Relaxed point defects in Mg3Al2N4 (C2/c)

Each is one defect in a periodic cell, named by the atoms that it adds and removes. Nearby atoms may have rearranged, and its site needn't be the most stable one. Unless it was free, the lattice is the bulk crystal's, which may come from another functional.

One N vacancy (Al24Mg36N47, net moment 1 μB), relaxed in r2SCAN:
107
Lattice="-0.0458 0 10.8726 -9.8561 0 -5.4446 -14.7956 -10.8444 -5.4487" pbc="T T T"
N -20.899 -9.653 -7.833
Al -17.856 -6.339 -7.597
Al -22.756 -9.938 -7.492
Mg -19.768 -7.953 -6.846
Mg -14.775 -4.333 -6.821
Al -16.671 -9.954 -6.025
N -13.604 -5.999 -5.908
N -18.554 -9.672 -5.807
N -18.339 -6.576 -5.82
N -13.384 -2.949 -5.81
N -23.246 -10.247 -5.733
Mg -20.827 -9.949 -5.568
Mg -15.904 -6.317 -5.618
Mg -13.701 -8.073 -5.387
N -15.978 -8.416 -5.074
Al -17.885 -8.128 -4.895
Al -12.926 -4.519 -4.881
Mg -14.807 -10.131 -4.09
Al -11.825 -8.101 -3.348
N -18.326 -7.884 -3.096
N -8.694 -4.796 -3.071
N -13.409 -4.26 -3.099
N -8.457 -0.618 -3.061
Mg -16.101 -8.131 -2.892
Mg -10.985 -4.523 -2.896
Mg -6.025 -0.896 -2.889
Mg -18.661 -9.946 -2.557
Mg -13.729 -6.312 -2.604
Mg -8.771 -2.705 -2.555
N -16.194 -10.175 -2.362
N -20.921 -9.663 -2.387
N -11.288 -6.577 -2.373
N -16.006 -6.052 -2.37
N -6.331 -2.953 -2.366
N -11.045 -2.428 -2.371
Al -12.932 -2.713 -2.153
Al -22.798 -9.952 -2.142
Al -17.9 -6.304 -2.143
Mg -19.756 -7.94 -1.384
Mg -14.816 -4.321 -1.367
Mg -9.851 -0.703 -1.34
Al -16.686 -9.949 -0.578
Al -11.78 -6.347 -0.597
Al -6.807 -2.728 -0.587
N -23.293 -10.167 -0.356
N -18.569 -9.665 -0.373
N -18.364 -6.567 -0.373
N -13.65 -6.032 -0.361
N -13.417 -2.946 -0.38
N -8.691 -2.449 -0.354
Mg -20.849 -9.928 -0.165
Mg -15.918 -6.325 -0.178
Mg -10.98 -2.71 -0.184
Mg -13.72 -8.164 0.084
Mg -8.778 -4.525 0.15
Mg -3.827 -0.912 0.173
N -16.006 -8.414 0.348
N -11.064 -4.8 0.327
N -11.275 -7.891 0.351
N -6.335 -4.28 0.355
N -6.109 -1.208 0.374
N -1.399 -0.653 0.371
Al -17.887 -8.123 0.562
Al -12.94 -4.498 0.553
Al -7.991 -0.946 0.624
Mg -9.896 -6.516 1.336
Mg -14.797 -10.139 1.367
Mg -4.945 -2.905 1.351
Al -11.776 -8.124 2.122
Al -6.827 -4.51 2.13
Al -1.879 -0.891 2.15
N -18.372 -7.891 2.338
N -8.713 -4.789 2.349
N -13.42 -4.254 2.327
N -13.648 -8.417 2.371
N -3.761 -1.172 2.37
N -8.474 -0.679 2.399
Mg -15.936 -8.134 2.525
Mg -11.005 -4.514 2.522
Mg -6.049 -0.92 2.575
Mg -13.73 -6.307 2.824
Mg -18.652 -9.938 2.866
Mg -8.794 -2.722 2.908
N -11.273 -6.568 3.045
N -16.022 -6.05 3.047
N -16.227 -10.187 3.073
N -6.359 -2.965 3.085
N -11.068 -2.431 3.07
Al -12.952 -2.712 3.284
Mg -9.891 -0.716 4.086
Al -11.769 -6.315 4.816
Al -6.845 -2.718 4.864
N -8.724 -2.424 5.106
Mg -11.023 -2.709 5.268
Mg -8.81 -4.517 5.621
Mg -3.85 -0.905 5.604
N -11.283 -7.879 5.755
N -11.085 -4.795 5.782
N -6.37 -4.271 5.797
N -6.144 -1.176 5.789
N -1.415 -0.659 5.801
Al -8.019 -0.881 6.029
Mg -9.927 -6.532 6.784
Mg -4.968 -2.902 6.792
Al -6.856 -4.51 7.572
Al -1.901 -0.896 7.577
N -3.784 -1.177 7.794
